Relaxed structures: Pm-3m KZnF3(110) on Fm-3m ZrO2(110)

3 cells of KZnF3(110) on 4 of ZrO2(110), with [1-11] along [1-10]; the film is strained by +2.8% and +2.8% in the plane and −2.2% along its normal. The learned potential PET-MAD placed the film on the substrate, for up to three pairs of terminations. DFT then relaxed up to 6 Å on each side of the interface, with the rest of the substrate held and the rest of the film rigid, and the same atoms of each slab alone.

The interface (63 F, 21 K, 88 O, 21 Zn and 44 Zr atoms), relaxed in r2SCAN+rVV10:
237
Lattice="7.1852 0 0 0 10.1614 0 0 0 51.84" pbc="T T F"
O 1.797 1.227 6.547
O 5.389 1.227 6.547
O 1.796 3.863 6.546
O 5.388 3.863 6.546
O 1.797 6.308 6.547
O 5.389 6.308 6.547
O 1.796 8.944 6.546
O 5.388 8.944 6.546
Zr 0.001 5.079 6.81
Zr 3.593 5.079 6.81
Zr 0.001 10.16 6.81
Zr 3.593 10.16 6.81
Zr 1.798 2.539 8.201
Zr 5.391 2.539 8.201
Zr 1.798 7.62 8.201
Zr 5.391 7.62 8.201
O 0.001 1.272 8.383
O 3.593 1.272 8.383
O 0.002 3.796 8.383
O 3.594 3.796 8.383
O 0.001 6.353 8.383
O 3.593 6.353 8.383
O 0.002 8.877 8.383
O 3.594 8.877 8.383
O 1.797 1.271 10.177
O 5.39 1.271 10.177
O 1.797 3.819 10.177
O 5.389 3.819 10.177
O 1.797 6.352 10.177
O 5.39 6.352 10.177
O 1.797 8.9 10.177
O 5.389 8.9 10.177
Zr 0 0 10.251
Zr 3.592 0 10.251
Zr 0 5.081 10.251
Zr 3.592 5.081 10.251
O 0 1.27 11.966
O 3.593 1.27 11.966
Zr 1.796 2.54 11.966
Zr 5.389 2.54 11.966
O 0 3.811 11.966
O 3.593 3.811 11.966
O 0 6.351 11.966
O 3.593 6.351 11.966
Zr 1.796 7.621 11.966
Zr 5.389 7.621 11.966
O 0 8.891 11.966
O 3.593 8.891 11.966
Zr 0 0 13.762
Zr 3.593 0 13.762
O 1.796 1.27 13.762
O 5.389 1.27 13.762
O 1.796 3.811 13.762
O 5.389 3.811 13.762
Zr 0 5.081 13.762
Zr 3.593 5.081 13.762
O 1.796 6.351 13.762
O 5.389 6.351 13.762
O 1.796 8.891 13.762
O 5.389 8.891 13.762
O 0 1.27 15.558
O 3.593 1.27 15.558
Zr 1.796 2.54 15.558
Zr 5.389 2.54 15.558
O 0 3.811 15.558
O 3.593 3.811 15.558
O 0 6.351 15.558
O 3.593 6.351 15.558
Zr 1.796 7.621 15.558
Zr 5.389 7.621 15.558
O 0 8.891 15.558
O 3.593 8.891 15.558
Zr 0 0 17.355
Zr 3.593 0 17.355
O 1.796 1.27 17.355
O 5.389 1.27 17.355
O 1.796 3.811 17.355
O 5.389 3.811 17.355
Zr 0 5.081 17.355
Zr 3.593 5.081 17.355
O 1.796 6.351 17.355
O 5.389 6.351 17.355
O 1.796 8.891 17.355
O 5.389 8.891 17.355
O 0 1.27 19.151
O 3.593 1.27 19.151
Zr 1.796 2.54 19.151
Zr 5.389 2.54 19.151
O 0 3.811 19.151
O 3.593 3.811 19.151
O 0 6.351 19.151
O 3.593 6.351 19.151
Zr 1.796 7.621 19.151
Zr 5.389 7.621 19.151
O 0 8.891 19.151
O 3.593 8.891 19.151
O 1.796 1.078 20.761
O 1.784 6.19 20.826
O 5.383 3.709 20.906
Zr 0 5.086 20.948
O 5.385 8.789 20.888
Zr 0.063 10.139 20.875
Zr 3.558 10.136 20.879
O 5.425 1.159 20.992
Zr 3.566 5.092 20.957
O 5.372 6.247 21.05
O 1.829 8.746 21
O 1.778 3.685 21.117
O 3.501 1.389 22.611
O 0.15 1.376 22.707
Zr 5.395 2.446 22.659
O 3.694 8.983 22.739
O 7.14 8.975 22.686
O 0.113 6.422 22.764
O 3.407 6.41 22.788
Zr 5.415 7.744 22.819
O 3.776 3.882 22.936
Zr 1.786 7.723 22.919
O 6.936 3.898 22.961
Zr 1.81 2.695 23.072
Zr 3.633 0.152 24.322
Zr 0.026 0.102 24.363
O 5.401 1.389 24.44
O 5.334 6.409 24.401
O 1.812 9.086 24.403
Zr 3.571 5.198 24.516
Zr 7.078 5.257 24.508
O 1.956 1.402 24.644
O 1.738 4.051 24.61
O 5.512 9.024 24.57
O 1.649 6.54 24.83
O 5.189 4.149 25.414
F 0.409 0.26 26.398
F 3.695 9.889 26.354
F 3.307 5.668 26.602
F 7.067 5.701 26.606
Zn 1.596 6.849 26.766
K 5.049 7.603 26.805
Zn 4.767 3.772 27.224
F 3.521 2.212 27.421
Zn 2.228 0.298 27.506
K 1.39 3.628 27.469
F 1.739 8.524 27.603
K 5.645 0.68 27.764
F 6.193 3.122 28.509
F 1.441 6.098 28.651
F 1.14 1.305 28.763
F 3.948 4.566 28.855
F 6.081 8.381 28.878
F 3.528 9.976 28.991
Zn 2.595 5.547 30.133
K 6.17 5.659 30.138
Zn 0.07 2.213 30.217
F 1.323 3.819 30.191
F 3.708 7.226 30.204
K 1.229 8.855 30.203
Zn 4.816 8.962 30.215
F 5.995 0.65 30.295
K 3.632 2.197 30.263
F 1.287 1.345 31.587
F 6.078 3.039 31.587
F 3.683 4.732 31.587
F 1.287 6.426 31.587
F 6.078 8.119 31.587
F 3.683 9.813 31.587
Zn 2.485 0.498 32.982
K 6.078 0.498 32.982
F 3.683 2.192 32.982
K 1.287 3.885 32.982
Zn 4.88 3.885 32.982
F 6.078 5.579 32.982
Zn 0.09 7.272 32.982
K 3.683 7.272 32.982
F 1.287 8.966 32.982
F 1.287 1.345 34.376
F 6.078 3.039 34.376
F 3.683 4.732 34.376
F 1.287 6.426 34.376
F 6.078 8.119 34.376
F 3.683 9.813 34.376
F 6.078 0.498 35.771
Zn 0.09 2.192 35.771
K 3.683 2.192 35.771
F 1.287 3.885 35.771
Zn 2.485 5.579 35.771
K 6.078 5.579 35.771
F 3.683 7.272 35.771
K 1.287 8.966 35.771
Zn 4.88 8.966 35.771
F 1.287 1.345 37.165
F 6.078 3.039 37.165
F 3.683 4.732 37.165
F 1.287 6.426 37.165
F 6.078 8.119 37.165
F 3.683 9.813 37.165
Zn 2.485 0.498 38.559
K 6.078 0.498 38.559
F 3.683 2.192 38.559
K 1.287 3.885 38.559
Zn 4.88 3.885 38.559
F 6.078 5.579 38.559
Zn 0.09 7.272 38.559
K 3.683 7.272 38.559
F 1.287 8.966 38.559
F 1.287 1.345 39.954
F 6.078 3.039 39.954
F 3.683 4.732 39.954
F 1.287 6.426 39.954
F 6.078 8.119 39.954
F 3.683 9.813 39.954
K 3.648 2.216 41.32
K 6.043 5.604 41.32
K 1.253 8.991 41.32
F 6.105 0.48 41.352
Zn 0.086 2.193 41.358
F 1.315 3.867 41.352
Zn 2.481 5.58 41.358
F 3.71 7.254 41.352
Zn 4.877 8.967 41.358
F 5.965 3.116 42.562
F 1.175 6.503 42.562
F 3.57 9.89 42.562
F 1.141 1.449 42.953
F 3.536 4.836 42.953
F 5.931 8.224 42.953
Zn 2.489 0.498 44.051
F 3.481 2.342 44.06
Zn 4.884 3.885 44.051
F 5.876 5.729 44.06
Zn 0.094 7.272 44.051
F 1.086 9.116 44.06
K 5.867 0.65 44.246
K 1.076 4.037 44.246
K 3.471 7.424 44.246
F 6.024 3.076 45.29
F 1.234 6.463 45.29
F 3.629 9.85 45.29

The strained slab of Pm-3m KZnF3(110) alone (63 F, 21 K and 21 Zn atoms), relaxed in r2SCAN+rVV10:
105
Lattice="7.1852 0 0 0 10.1614 0 0 0 33.6" pbc="T T F"
F 6.021 3.08 7.294
F 1.23 6.469 7.293
F 3.624 9.854 7.293
K 5.869 0.645 8.317
K 1.08 4.035 8.317
K 3.477 7.418 8.316
Zn 2.487 0.497 8.531
F 3.489 2.33 8.526
Zn 4.883 3.884 8.53
F 5.883 5.716 8.525
Zn 0.092 7.272 8.531
F 1.093 9.104 8.528
F 1.134 1.454 9.608
F 3.53 4.841 9.608
F 5.923 8.227 9.608
F 5.969 3.116 10.017
F 1.178 6.5 10.017
F 3.575 9.89 10.017
F 6.111 0.475 11.219
Zn 0.09 2.192 11.213
F 1.321 3.862 11.219
Zn 2.485 5.579 11.213
F 3.714 7.25 11.219
Zn 4.88 8.966 11.213
K 3.657 2.209 11.26
K 6.052 5.596 11.259
K 1.263 8.983 11.261
F 1.291 1.343 12.619
F 6.081 3.036 12.619
F 3.686 4.73 12.619
F 1.291 6.423 12.619
F 6.081 8.117 12.619
F 3.686 9.81 12.619
Zn 2.488 0.496 14.014
K 6.081 0.496 14.014
F 3.686 2.189 14.014
K 1.291 3.883 14.014
Zn 4.883 3.883 14.014
F 6.081 5.577 14.014
Zn 0.093 7.27 14.014
K 3.686 7.27 14.014
F 1.291 8.964 14.014
F 1.291 1.343 15.408
F 6.081 3.036 15.408
F 3.686 4.73 15.408
F 1.291 6.423 15.408
F 6.081 8.117 15.408
F 3.686 9.81 15.408
F 6.081 0.496 16.802
Zn 0.093 2.189 16.802
K 3.686 2.189 16.802
F 1.291 3.883 16.802
Zn 2.488 5.577 16.802
K 6.081 5.577 16.802
F 3.686 7.27 16.802
K 1.291 8.964 16.802
Zn 4.883 8.964 16.802
F 1.291 1.343 18.197
F 6.081 3.036 18.197
F 3.686 4.73 18.197
F 1.291 6.423 18.197
F 6.081 8.117 18.197
F 3.686 9.81 18.197
Zn 2.488 0.496 19.591
K 6.081 0.496 19.591
F 3.686 2.189 19.591
K 1.291 3.883 19.591
Zn 4.883 3.883 19.591
F 6.081 5.577 19.591
Zn 0.093 7.27 19.591
K 3.686 7.27 19.591
F 1.291 8.964 19.591
F 1.291 1.343 20.986
F 6.081 3.036 20.986
F 3.686 4.73 20.986
F 1.291 6.423 20.986
F 6.081 8.117 20.986
F 3.686 9.81 20.986
F 6.108 0.478 22.384
Zn 0.09 2.19 22.39
K 3.651 2.214 22.352
F 1.318 3.865 22.384
Zn 2.485 5.578 22.39
K 6.046 5.601 22.352
F 3.713 7.252 22.384
K 1.256 8.988 22.352
Zn 4.88 8.965 22.39
F 5.968 3.114 23.594
F 1.178 6.501 23.594
F 3.573 9.888 23.594
F 1.144 1.447 23.985
F 3.539 4.834 23.985
F 5.935 8.221 23.985
Zn 2.492 0.496 25.083
F 3.484 2.34 25.092
Zn 4.887 3.883 25.083
F 5.879 5.727 25.092
Zn 0.097 7.27 25.083
F 1.089 9.114 25.092
K 5.87 0.647 25.277
K 1.08 4.035 25.277
K 3.475 7.422 25.277
F 6.027 3.074 26.322
F 1.237 6.461 26.322
F 3.632 9.848 26.322
